Relaxed point defects in ScHf4N5 (R-3m)

Each is one defect in a periodic cell, named by the atoms that it adds and removes. Nearby atoms may have rearranged, and its site needn't be the most stable one. Unless it was free, the lattice is the bulk crystal's, which may come from another functional.

Mo in place of one Hf atom (Hf35MoN45Sc9), relaxed in r2SCAN:
90
Lattice="4.7945 8.3043 0 -9.589 0 0 0 -1.8454 13.0383" pbc="T T T"
Sc -6.389 0.002 0.002
Sc -3.2 0.002 0.002
Sc -6.391 5.535 0.004
Sc -3.198 5.535 0.004
N -7.992 0.922 1.326
N -4.794 0.92 1.321
N -1.597 0.922 1.326
N -6.396 3.69 1.33
N -3.193 3.69 1.33
N 0 3.688 1.316
N -4.794 6.462 1.333
N -1.6 6.461 1.318
N 1.6 6.461 1.318
Hf 0 1.839 2.6
Hf -6.379 1.85 2.601
Hf -3.21 1.85 2.601
Hf -4.794 4.601 2.602
Hf -1.589 4.618 2.601
Hf 1.589 4.618 2.601
Hf -3.203 7.384 2.6
Hf 0 7.372 2.604
Hf 3.203 7.384 2.6
N -6.408 0.005 3.911
N -3.181 0.005 3.911
N 0 -0.001 3.902
N -4.794 2.77 3.901
N -1.596 2.754 3.91
N 1.596 2.754 3.91
N -3.207 5.546 3.91
N 0 5.533 3.883
N 3.207 5.546 3.91
Hf -8.016 0.911 5.247
Hf -4.794 0.93 5.219
Hf -1.573 0.911 5.247
Hf -6.387 3.687 5.216
Hf -3.202 3.687 5.216
Hf 0 3.725 5.187
Hf -1.567 6.442 5.187
Hf 1.567 6.442 5.187
Hf -4.794 6.483 5.244
N -4.794 -0.915 6.535
N -6.395 1.843 6.527
N -3.194 1.843 6.527
N 0 1.896 6.486
N -4.794 4.616 6.526
N -1.606 4.61 6.536
N 1.606 4.61 6.536
N -3.153 7.357 6.487
N 3.153 7.357 6.487
Hf -6.432 0.002 7.822
Hf -3.157 0.002 7.822
Mo 0 0.003 7.821
Hf -1.577 2.728 7.816
Hf 1.577 2.728 7.816
Hf 0 5.537 7.831
Hf -3.221 5.574 7.823
Hf 3.221 5.574 7.823
Hf -4.794 2.768 7.852
N -4.794 0.908 9.119
N -6.408 3.699 9.121
N -3.181 3.699 9.121
N 0 3.685 9.131
N -1.603 6.461 9.129
N 1.603 6.461 9.129
N -7.956 0.942 9.167
N -1.633 0.942 9.167
N -4.794 6.42 9.167
Hf -8.002 -0.917 10.411
Hf -4.794 -0.912 10.435
Hf -1.587 -0.917 10.411
Hf 0 1.833 10.411
Hf -1.607 4.611 10.438
Hf 1.607 4.611 10.438
Hf -6.368 1.857 10.462
Hf -3.221 1.857 10.462
Hf -4.794 4.587 10.46
N -6.404 -0.003 11.711
N -3.185 -0.003 11.711
N 0 0.001 11.702
N -4.794 2.77 11.736
N -1.589 2.762 11.708
N 1.589 2.762 11.708
N -3.199 5.546 11.708
N 0 5.532 11.709
N 3.199 5.546 11.708
Sc -7.988 0.923 13.032
Sc -4.794 0.922 13.034
Sc -1.601 0.923 13.032
Sc 0 3.693 13.034
Sc -4.794 6.457 13.025
